Relaxed structures from a DFT study of the reaction O-Si(nPr)(OMe)2* + H2O → O-Si(nPr)(OH)(OMe)* + MeOH (co-reactant's ligand exchange; following O-H* + Si(nPr)(OMe)3 → O-Si(nPr)(OMe)2* + MeOH; the grafted Si is bonded to one O of the surface) on α-cristobalite SiO2(101) with 4.9 single silanols per nm²

They can include metastable forms and reference structures, such as a clean host or a free molecule. Learned potentials proposed many of the starting structures, and made any amorphous part.

A slab (C5H30O67Si33), relaxed in r2SCAN+rVV10 with the first 40 atoms held:
135
Lattice="12.8567 0 0 -2.0524 12.6918 0 0 0 25" pbc="T T F"
H 7.08 2.814 6
H 3.353 5.987 6
H -0.375 9.16 6
H 8.755 12.333 6
H 1.73 0.184 6.474
H 10.859 3.357 6.474
H 7.132 6.53 6.474
H 3.405 9.703 6.474
O 5.86 1.102 7.332
O 2.133 4.275 7.332
O 11.262 7.448 7.332
O 7.535 10.621 7.332
Si 6.589 2.542 7.355
Si 2.862 5.715 7.355
Si -0.866 8.888 7.355
Si 8.264 12.061 7.355
Si 2.254 0.294 7.843
O 9.266 0.518 7.774
Si 11.383 3.467 7.843
O 5.539 3.691 7.774
Si 7.656 6.64 7.843
O 1.812 6.864 7.774
Si 3.929 9.813 7.843
O 10.942 10.037 7.774
O 0 2.816 7.898
O 9.129 5.989 7.898
O 5.402 9.162 7.898
O 1.675 12.335 7.898
Si 5.232 0.017 8.345
O 2.383 1.84 8.29
Si 1.505 3.19 8.345
O 11.512 5.013 8.29
Si 10.634 6.363 8.345
O 7.785 8.186 8.29
Si 6.907 9.536 8.345
O 4.058 11.358 8.29
O 7.806 2.577 8.414
O 4.078 5.75 8.414
O 0.351 8.923 8.414
O 9.48 12.096 8.414
Si 9.102 1.719 8.845
Si 5.382 4.892 8.848
Si 10.772 11.237 8.848
O 10.41 2.67 8.866
O 6.68 5.85 8.864
Si 1.651 8.066 8.853
O 2.952 9.022 8.864
O -0.775 12.187 8.868
O 5.259 0.634 9.844
O 1.511 3.781 9.849
O 10.703 7.022 9.813
O 6.938 10.182 9.823
O 8.862 1.146 10.328
O 5.223 4.297 10.342
O 10.513 10.649 10.328
O 1.482 7.497 10.359
O 9.375 5.252 11.186
O 5.541 8.49 11.238
Si 4.672 0.369 11.323
Si 0.958 3.55 11.346
Si 10.077 6.707 11.258
Si 6.32 9.909 11.285
O 1.802 11.66 11.284
O 0.241 2.11 11.465
O 8.991 7.843 11.621
O 3.672 1.572 11.737
O -0.074 4.736 11.713
O 5.308 11.093 11.687
Si 9.471 1.293 11.818
Si 5.794 4.512 11.843
Si 11.075 10.78 11.835
O 10.931 0.614 11.853
Si 2 7.679 11.882
O -0.302 10.13 11.885
O 7.272 3.899 12.034
O 3.476 7.064 12.093
O 9.648 2.848 12.235
O 5.888 6.077 12.21
Si 8.822 4.228 12.319
O 2.088 9.239 12.313
Si 1.184 10.578 12.309
O -1.638 12.316 12.306
O 5.841 0.344 12.436
Si 12.401 0.99 12.415
O 2.194 3.651 12.39
O 11.237 6.759 12.382
Si 5.024 7.434 12.353
O 7.509 9.885 12.381
Si 8.798 8.988 12.75
O 8.46 0.553 12.827
Si 3.495 2.779 12.797
O 4.797 3.73 12.842
Si -0.309 5.911 12.807
O 10.097 9.948 12.824
Si 5.147 12.236 12.832
O 0.98 6.89 12.858
O 9.013 4.932 13.782
O 5.194 8.056 13.844
O 1.152 11.237 13.782
O 12.247 1.464 13.942
H 9.909 4.887 14.147
H 6.095 8.251 14.132
H 8.695 7.34 14.246
O 8.471 8.276 14.18
O 3.174 2.242 14.299
O -0.664 5.302 14.265
O 5.089 11.639 14.324
H -0.033 2.109 14.387
H 0.055 8.811 14.642
H 4.383 11.039 14.617
H 3.624 1.444 14.668
H -0.046 4.655 14.654
H 1.818 2.953 15.025
H 2.564 8.383 14.964
H 11.242 8.407 14.997
H -1.342 10.88 15.005
O 0.93 3.28 15.307
Si 1.648 11.306 15.316
C -0.717 8.862 15.415
O 4.289 0.147 15.472
O 2.95 10.342 15.565
C 2.887 8.94 15.846
C -0.989 10.293 15.857
H 3.888 8.611 16.114
H 0.869 3.123 16.252
H -0.385 8.242 16.252
H 6.165 0.143 16.355
C 5.168 0.547 16.53
H 5.212 1.635 16.525
C 0.236 10.985 16.479
H 11.051 10.295 16.584
H 2.199 8.747 16.671
H -0.062 11.962 16.878
H 0.591 10.411 17.343
H 4.792 0.209 17.499

A slab (C4H26O66Si33), relaxed in r2SCAN+rVV10 with the first 40 atoms held:
129
Lattice="12.8567 0 0 -2.0524 12.6918 0 0 0 25" pbc="T T F"
H 7.08 2.814 6
H 3.353 5.987 6
H -0.375 9.16 6
H 8.755 12.333 6
H 1.73 0.184 6.474
H 10.859 3.357 6.474
H 7.132 6.53 6.474
H 3.405 9.703 6.474
O 5.86 1.102 7.332
O 2.133 4.275 7.332
O 11.262 7.448 7.332
O 7.535 10.621 7.332
Si 6.589 2.542 7.355
Si 2.862 5.715 7.355
Si -0.866 8.888 7.355
Si 8.264 12.061 7.355
Si 2.254 0.295 7.843
O 9.267 0.518 7.774
Si 11.383 3.467 7.843
O 5.539 3.691 7.774
Si 7.656 6.64 7.843
O 1.812 6.864 7.774
Si 3.929 9.813 7.843
O 10.941 10.037 7.774
O 0 2.816 7.898
O 9.129 5.989 7.898
O 5.402 9.162 7.898
O 1.675 12.335 7.898
Si 5.232 0.017 8.345
O 2.383 1.84 8.29
Si 1.505 3.19 8.345
O 11.512 5.013 8.29
Si 10.634 6.363 8.345
O 7.785 8.186 8.29
Si 6.907 9.536 8.345
O 4.058 11.358 8.29
O 7.806 2.577 8.414
O 4.078 5.75 8.414
O 0.351 8.923 8.414
O 9.481 12.096 8.414
Si 10.773 11.237 8.846
Si 9.11 1.721 8.85
O 10.408 2.679 8.862
Si 5.378 4.891 8.852
O 6.68 5.848 8.863
Si 1.65 8.064 8.853
O 2.952 9.021 8.865
O -0.773 12.185 8.867
O 5.25 0.637 9.837
O 1.537 3.827 9.825
O 10.686 7.01 9.819
O 6.905 10.174 9.831
O 5.192 4.304 10.346
O 10.501 10.659 10.327
O 8.954 1.153 10.354
O 1.465 7.486 10.352
O 0.158 2.105 11.244
O 9.239 5.312 11.19
Si 4.616 0.382 11.299
Si 0.901 3.545 11.276
Si 10.017 6.731 11.252
O 5.495 8.497 11.264
Si 6.281 9.913 11.295
O 1.778 11.656 11.269
O -0.145 4.726 11.63
O 8.983 7.918 11.595
O 3.603 1.583 11.669
O 5.272 11.104 11.706
Si 11.055 10.807 11.836
Si 9.453 1.367 11.881
Si 5.695 4.505 11.873
Si 1.945 7.668 11.887
O -0.334 10.146 11.907
O 10.92 0.746 12.133
O 7.174 3.899 12.09
O 3.42 7.065 12.125
O 5.808 6.07 12.246
O 9.572 2.932 12.267
Si 8.713 4.294 12.342
O 2.039 9.228 12.305
Si 1.163 10.585 12.316
O -1.64 12.357 12.263
O 5.788 0.387 12.412
Si 12.479 1.07 12.38
O 2.066 3.587 12.394
O 11.171 6.736 12.386
Si 4.967 7.441 12.381
O 7.468 9.913 12.391
O 8.392 0.609 12.826
Si 3.384 2.733 12.796
O 4.669 3.717 12.841
Si -0.37 5.87 12.755
O 0.904 6.865 12.835
Si 8.772 9.032 12.75
O 10.054 10.018 12.834
Si 5.092 12.28 12.808
O -0.129 1.737 13.846
O 8.911 5.023 13.792
O 1.165 11.245 13.779
O 5.149 8.082 13.863
H 0.788 1.73 14.159
O 3.024 2.101 14.24
H 9.801 4.963 14.164
O -0.717 5.177 14.189
H 8.681 7.356 14.225
H 6.055 8.209 14.172
O 8.456 8.293 14.166
O 4.957 11.739 14.329
H -0.342 4.306 14.357
H 4.449 10.942 14.555
H 3.64 1.478 14.676
H -0.169 9.021 14.786
H 2.233 8.369 14.919
H -1.302 11.247 15.032
H 5.485 0.094 15.2
H 11.002 8.821 15.245
Si 1.733 11.364 15.301
O 4.547 0.122 15.449
O 2.916 10.247 15.52
C -0.894 9.208 15.584
C 2.682 8.861 15.784
C -0.996 10.69 15.923
H 3.642 8.395 15.989
H -0.584 8.625 16.456
C 0.306 11.291 16.477
H 2.022 8.743 16.646
H 11.064 10.834 16.658
H 0.13 12.323 16.801
H 0.614 10.754 17.382

A slab (C4H26O66Si33), relaxed in r2SCAN+rVV10 with the first 40 atoms held:
129
Lattice="12.8567 0 0 -2.0524 12.6918 0 0 0 25" pbc="T T F"
H 7.08 2.814 6
H 3.353 5.987 6
H -0.375 9.16 6
H 8.755 12.333 6
H 1.73 0.184 6.474
H 10.859 3.357 6.474
H 7.132 6.53 6.474
H 3.405 9.703 6.474
O 5.86 1.102 7.332
O 2.133 4.275 7.332
O 11.262 7.448 7.332
O 7.535 10.621 7.332
Si 6.589 2.542 7.355
Si 2.862 5.715 7.355
Si -0.866 8.888 7.355
Si 8.264 12.061 7.355
Si 2.254 0.295 7.843
O 9.267 0.518 7.774
Si 11.383 3.467 7.843
O 5.539 3.691 7.774
Si 7.656 6.64 7.843
O 1.812 6.864 7.774
Si 3.929 9.813 7.843
O 10.941 10.037 7.774
O 0 2.816 7.898
O 9.129 5.989 7.898
O 5.402 9.162 7.898
O 1.675 12.335 7.898
Si 5.232 0.017 8.345
O 2.383 1.84 8.29
Si 1.505 3.19 8.345
O 11.512 5.013 8.29
Si 10.634 6.363 8.345
O 7.785 8.186 8.29
Si 6.907 9.536 8.345
O 4.058 11.358 8.29
O 7.806 2.577 8.414
O 4.078 5.75 8.414
O 0.351 8.923 8.414
O 9.481 12.096 8.414
Si 10.774 11.237 8.845
Si 9.11 1.721 8.85
O 10.408 2.679 8.863
Si 5.378 4.891 8.851
O 6.68 5.848 8.863
Si 1.651 8.065 8.855
O 2.952 9.022 8.864
O -0.773 12.185 8.867
O 5.24 0.625 9.842
O 1.537 3.829 9.825
O 10.683 7.012 9.818
O 6.907 10.18 9.827
O 5.196 4.299 10.343
O 10.502 10.655 10.323
O 8.953 1.151 10.353
O 1.471 7.497 10.359
O 9.245 5.308 11.191
Si 4.618 0.391 11.313
O 0.17 2.106 11.25
Si 0.904 3.55 11.277
Si 10.015 6.731 11.251
O 5.489 8.503 11.25
Si 6.277 9.918 11.288
O 1.773 11.669 11.328
O -0.146 4.729 11.63
O 8.974 7.911 11.595
O 3.614 1.601 11.674
O 5.268 11.109 11.696
Si 11.054 10.802 11.833
Si 9.461 1.364 11.878
Si 5.701 4.51 11.868
Si 1.949 7.678 11.897
O -0.336 10.138 11.908
O 10.929 0.744 12.123
O 7.179 3.899 12.09
O 3.425 7.074 12.134
O 5.818 6.078 12.225
O 9.577 2.927 12.265
Si 8.719 4.29 12.343
O 2.038 9.234 12.327
O -1.635 12.351 12.258
O 5.805 0.405 12.411
Si 12.486 1.065 12.378
O 2.069 3.601 12.395
O 11.172 6.742 12.383
Si 4.976 7.445 12.37
O 7.461 9.914 12.387
Si 1.148 10.584 12.353
Si 8.762 9.031 12.746
O 8.407 0.6 12.827
Si 3.388 2.751 12.8
O 4.672 3.737 12.844
Si -0.371 5.875 12.752
O 0.906 6.867 12.837
O 10.045 10.014 12.821
Si 5.1 12.282 12.801
O -0.126 1.723 13.849
O 8.919 5.014 13.794
O 1.103 11.21 13.833
O 5.18 8.084 13.851
H 0.791 1.724 14.16
O 3.034 2.12 14.244
H 9.812 4.954 14.162
O -0.726 5.188 14.187
H 8.695 7.374 14.244
H 6.089 8.197 14.158
O 8.432 8.299 14.163
O 4.961 11.736 14.321
H -0.323 4.335 14.38
H 4.456 10.938 14.548
H 3.663 1.499 14.668
H -0.705 9.503 14.839
H 5.524 0.104 15.104
H 1.63 8.629 15.139
H 3.366 8.288 15.276
H 10.949 10.699 15.295
Si 1.738 11.417 15.321
O 4.592 0.159 15.369
O 2.885 10.264 15.545
C 2.548 8.875 15.684
C -1.317 9.861 15.67
H 10.845 9.062 15.932
H -0.227 12.355 16.314
C 0.41 11.507 16.599
H 2.413 8.636 16.74
C -0.475 10.28 16.866
H 0.143 9.441 17.2
H 0.91 11.818 17.524
H -1.139 10.512 17.704

A slab (C4H26O66Si33), relaxed in r2SCAN+rVV10 with the first 40 atoms held:
129
Lattice="12.8567 0 0 -2.0524 12.6918 0 0 0 25" pbc="T T F"
H 7.08 2.814 6
H 3.353 5.987 6
H -0.375 9.16 6
H 8.755 12.333 6
H 1.73 0.184 6.474
H 10.859 3.357 6.474
H 7.132 6.53 6.474
H 3.405 9.703 6.474
O 5.86 1.102 7.332
O 2.133 4.275 7.332
O 11.262 7.448 7.332
O 7.535 10.621 7.332
Si 6.589 2.542 7.355
Si 2.862 5.715 7.355
Si -0.866 8.888 7.355
Si 8.264 12.061 7.355
Si 2.254 0.295 7.843
O 9.267 0.518 7.774
Si 11.383 3.467 7.843
O 5.539 3.691 7.774
Si 7.656 6.64 7.843
O 1.812 6.864 7.774
Si 3.929 9.813 7.843
O 10.941 10.037 7.774
O 0 2.816 7.898
O 9.129 5.989 7.898
O 5.402 9.162 7.898
O 1.675 12.335 7.898
Si 5.232 0.017 8.345
O 2.383 1.84 8.29
Si 1.505 3.19 8.345
O 11.512 5.013 8.29
Si 10.634 6.363 8.345
O 7.785 8.186 8.29
Si 6.907 9.536 8.345
O 4.058 11.358 8.29
O 7.806 2.577 8.414
O 4.078 5.75 8.414
O 0.351 8.923 8.414
O 9.481 12.096 8.414
Si 9.11 1.722 8.849
Si 10.773 11.237 8.845
O 10.409 2.679 8.863
Si 5.378 4.891 8.852
O 6.68 5.848 8.863
Si 1.651 8.065 8.855
O 2.952 9.022 8.864
O -0.773 12.184 8.868
O 5.234 0.613 9.847
O 1.548 3.835 9.821
O 10.683 7.012 9.818
O 6.909 10.18 9.827
O 5.196 4.301 10.345
O 10.5 10.656 10.324
O 8.948 1.155 10.352
O 1.471 7.498 10.36
O 0.172 2.111 11.226
O 9.233 5.32 11.191
Si 4.623 0.396 11.325
Si 0.907 3.554 11.269
Si 10.014 6.736 11.252
O 5.483 8.514 11.258
Si 6.278 9.925 11.288
O 1.776 11.678 11.381
O -0.147 4.729 11.614
O 8.982 7.924 11.599
O 3.622 1.613 11.673
O 5.275 11.124 11.689
Si 11.051 10.811 11.832
Si 9.463 1.374 11.873
Si 5.699 4.518 11.87
Si 1.945 7.675 11.9
O -0.34 10.146 11.912
O 10.931 0.754 12.108
O 7.174 3.904 12.096
O 3.423 7.077 12.138
O 5.818 6.087 12.223
O -1.633 12.365 12.245
O 9.578 2.939 12.256
Si 8.715 4.298 12.342
O 2.028 9.23 12.338
O 5.818 0.423 12.414
Si 12.488 1.078 12.36
O 2.064 3.601 12.395
O 11.171 6.736 12.384
Si 4.972 7.453 12.376
O 7.462 9.921 12.388
Si 1.139 10.579 12.383
Si -0.372 5.865 12.747
Si 8.766 9.043 12.749
O 8.418 0.612 12.83
Si 3.388 2.758 12.8
O 4.666 3.752 12.848
O 0.903 6.859 12.836
O 10.047 10.027 12.829
Si 5.111 12.293 12.799
O -0.13 1.756 13.824
O 8.919 5.017 13.795
O 5.178 8.086 13.858
O 1.065 11.17 13.881
H 0.777 1.722 14.162
O 3.036 2.117 14.242
H 9.812 4.957 14.161
O -0.719 5.16 14.174
H 6.089 8.203 14.159
O 8.437 8.314 14.168
H -0.355 4.28 14.327
H 8.702 7.391 14.254
O 4.976 11.737 14.314
H 4.481 10.929 14.534
H 3.666 1.496 14.66
H -1.36 11.742 14.752
H 1.872 8.513 14.975
H 5.548 0.08 15.083
Si 1.784 11.379 15.332
O 4.616 0.13 15.358
O 2.958 10.233 15.47
H 10.163 10.897 15.533
H 3.506 8.266 15.611
C 2.605 8.864 15.708
C -1.765 11.437 15.718
H -0.588 9.647 15.942
H 10.851 12.345 16.277
C -0.762 10.584 16.482
H 2.19 8.751 16.713
C 0.561 11.329 16.718
H 0.35 12.363 17.015
H -1.191 10.301 17.448
H 1.106 10.897 17.566

A slab (C4H26O66Si33), relaxed in r2SCAN+rVV10 with the first 40 atoms held:
129
Lattice="12.8567 0 0 -2.0524 12.6918 0 0 0 25" pbc="T T F"
H 7.08 2.814 6
H 3.353 5.987 6
H -0.375 9.16 6
H 8.755 12.333 6
H 1.73 0.184 6.474
H 10.859 3.357 6.474
H 7.132 6.53 6.474
H 3.405 9.703 6.474
O 5.86 1.102 7.332
O 2.133 4.275 7.332
O 11.262 7.448 7.332
O 7.535 10.621 7.332
Si 6.589 2.542 7.355
Si 2.862 5.715 7.355
Si -0.866 8.888 7.355
Si 8.264 12.061 7.355
Si 2.254 0.294 7.843
O 9.266 0.518 7.774
Si 11.383 3.467 7.843
O 5.539 3.691 7.774
Si 7.656 6.64 7.843
O 1.812 6.864 7.774
Si 3.929 9.813 7.843
O 10.942 10.037 7.774
O 0 2.816 7.898
O 9.129 5.989 7.898
O 5.402 9.162 7.898
O 1.675 12.335 7.898
Si 5.232 0.017 8.345
O 2.383 1.84 8.29
Si 1.505 3.19 8.345
O 11.512 5.013 8.29
Si 10.634 6.363 8.345
O 7.785 8.186 8.29
Si 6.907 9.536 8.345
O 4.058 11.358 8.29
O 7.806 2.577 8.414
O 4.078 5.75 8.414
O 0.351 8.923 8.414
O 9.48 12.096 8.414
Si 10.773 11.237 8.846
Si 9.109 1.721 8.851
O 10.408 2.679 8.863
Si 5.377 4.891 8.853
O 6.679 5.847 8.864
Si 1.65 8.064 8.853
O 2.952 9.021 8.865
O -0.774 12.185 8.867
O 5.251 0.639 9.837
O 1.535 3.828 9.825
O 10.684 7.01 9.819
O 6.907 10.177 9.83
O 5.191 4.304 10.346
O 10.502 10.654 10.325
O 8.954 1.15 10.353
O 1.466 7.486 10.352
O 9.25 5.309 11.198
Si 4.624 0.382 11.301
O 0.167 2.107 11.253
Si 0.908 3.547 11.28
Si 10.023 6.73 11.257
O 5.514 8.491 11.267
Si 6.29 9.913 11.296
O 1.788 11.654 11.271
O -0.137 4.727 11.641
O 8.988 7.914 11.605
O 3.61 1.58 11.676
O 5.276 11.098 11.709
Si 11.066 10.803 11.831
Si 9.461 1.359 11.878
Si 5.703 4.5 11.871
Si 1.957 7.668 11.883
O -0.322 10.14 11.896
O 10.929 0.736 12.12
O 7.183 3.89 12.076
O 3.432 7.062 12.112
O 5.82 6.065 12.247
O 9.582 2.923 12.264
Si 8.721 4.284 12.342
O 2.053 9.227 12.303
Si 1.171 10.581 12.313
O -1.626 12.353 12.253
O 5.799 0.387 12.411
Si 12.486 1.062 12.378
O 2.078 3.591 12.393
O 11.181 6.739 12.386
Si 4.978 7.435 12.379
O 7.482 9.92 12.388
O 8.404 0.599 12.826
Si 3.391 2.734 12.799
O 4.681 3.713 12.843
Si -0.36 5.877 12.76
O 0.919 6.867 12.836
Si 8.781 9.036 12.754
O 10.069 10.015 12.834
Si 5.1 12.275 12.81
O 8.908 5.003 13.797
O 1.163 11.237 13.778
O -0.13 1.713 13.852
O 5.15 8.075 13.863
H 0.786 1.709 14.166
O 3.028 2.107 14.245
H 9.792 4.928 14.182
O -0.709 5.202 14.201
H 6.054 8.209 14.175
O 8.458 8.31 14.175
H 8.699 7.379 14.25
O 4.964 11.738 14.331
H -0.283 4.365 14.412
H 4.443 10.951 14.563
H 3.643 1.481 14.679
H -0.16 9.011 14.816
H 2.241 8.372 14.947
H -1.3 11.234 15.038
H 5.486 0.106 15.188
H 11.015 8.808 15.288
Si 1.736 11.369 15.296
O 4.547 0.13 15.434
O 2.926 10.259 15.518
C -0.88 9.205 15.616
C 2.702 8.875 15.799
C -0.988 10.691 15.935
H 3.667 8.415 15.992
H -0.563 8.636 16.494
C 0.312 11.305 16.476
H 2.058 8.764 16.674
H 11.073 10.841 16.671
H 0.133 12.342 16.785
H 0.626 10.784 17.389

A slab (C4H26O66Si33), relaxed in r2SCAN+rVV10 with the first 40 atoms held:
129
Lattice="12.8567 0 0 -2.0524 12.6918 0 0 0 25" pbc="T T F"
H 7.08 2.814 6
H 3.353 5.987 6
H -0.375 9.16 6
H 8.755 12.333 6
H 1.73 0.184 6.474
H 10.859 3.357 6.474
H 7.132 6.53 6.474
H 3.405 9.703 6.474
O 5.86 1.102 7.332
O 2.133 4.275 7.332
O 11.262 7.448 7.332
O 7.535 10.621 7.332
Si 6.589 2.542 7.355
Si 2.862 5.715 7.355
Si -0.866 8.888 7.355
Si 8.264 12.061 7.355
Si 2.254 0.295 7.843
O 9.267 0.518 7.774
Si 11.383 3.467 7.843
O 5.539 3.691 7.774
Si 7.656 6.64 7.843
O 1.812 6.864 7.774
Si 3.929 9.813 7.843
O 10.941 10.037 7.774
O 0 2.816 7.898
O 9.129 5.989 7.898
O 5.402 9.162 7.898
O 1.675 12.335 7.898
Si 5.232 0.017 8.345
O 2.383 1.84 8.29
Si 1.505 3.19 8.345
O 11.512 5.013 8.29
Si 10.634 6.363 8.345
O 7.785 8.186 8.29
Si 6.907 9.536 8.345
O 4.058 11.358 8.29
O 7.806 2.577 8.414
O 4.078 5.75 8.414
O 0.351 8.923 8.414
O 9.481 12.096 8.414
Si 5.381 4.894 8.848
Si 10.772 11.235 8.84
Si 9.107 1.72 8.851
O 10.409 2.675 8.862
O 6.681 5.851 8.862
Si 1.648 8.066 8.853
O 2.953 9.019 8.864
O -0.776 12.186 8.869
O 5.246 0.638 9.838
O 1.538 3.794 9.842
O 10.69 7.021 9.814
O 6.927 10.163 9.835
O 5.215 4.312 10.344
O 10.495 10.626 10.306
O 8.933 1.15 10.351
O 1.443 7.502 10.353
O 9.304 5.292 11.191
Si 4.64 0.389 11.312
O 0.142 2.127 11.33
Si 0.923 3.542 11.309
Si 10.044 6.729 11.256
O 5.511 8.536 11.319
Si 6.32 9.935 11.313
O 1.815 11.656 11.307
O 8.991 7.892 11.62
O 3.614 1.585 11.684
O -0.107 4.736 11.652
O 5.342 11.156 11.694
O -0.3 10.113 11.84
Si 11.083 10.768 11.799
Si 9.463 1.341 11.87
Si 5.746 4.54 11.857
Si 1.969 7.666 11.877
O 3.438 7.027 12.027
O 10.926 0.682 12.061
O 7.22 3.918 12.071
O 5.847 6.102 12.233
O -1.605 12.321 12.207
O 9.614 2.905 12.257
Si 8.766 4.275 12.337
O 2.07 9.221 12.319
Si 1.176 10.563 12.312
O 5.816 0.423 12.417
Si 12.474 1.005 12.372
O 2.099 3.575 12.421
O 11.209 6.753 12.379
Si 4.957 7.446 12.385
O 7.51 9.907 12.41
Si 3.454 2.766 12.787
O 4.72 3.757 12.825
Si -0.339 5.891 12.763
O 0.949 6.861 12.843
Si 8.811 9.018 12.774
O 10.102 9.998 12.825
Si 5.103 12.289 12.828
O 8.419 0.61 12.851
O 8.959 4.992 13.792
O 1.088 11.221 13.778
O -0.108 1.548 13.887
O 4.989 8.014 13.897
H 9.857 4.965 14.15
O -0.708 5.214 14.202
H 8.63 7.352 14.243
O 8.572 8.315 14.214
H 5.745 8.521 14.206
O 3.36 2.157 14.294
O 4.908 11.614 14.276
H 0.35 0.898 14.441
H 2.596 1.596 14.501
H -0.222 4.423 14.451
H -0.544 9.225 14.498
H 4.156 11.912 14.813
H 4.552 0.79 15.126
H 0.433 7.983 15.28
Si 1.168 11.723 15.304
C -0.414 8.657 15.421
O 1.915 0.065 15.464
H 11.545 8.049 15.549
O 2.539 12.599 15.534
H 1.961 9.697 16.355
H 0.903 1.407 16.647
C -0.191 9.564 16.624
C 1.118 10.37 16.553
H -1.045 10.243 16.73
C 1.676 0.648 16.757
H 2.582 1.119 17.145
H -0.176 8.955 17.532
H 1.336 10.828 17.525
H -0.724 12.58 17.46
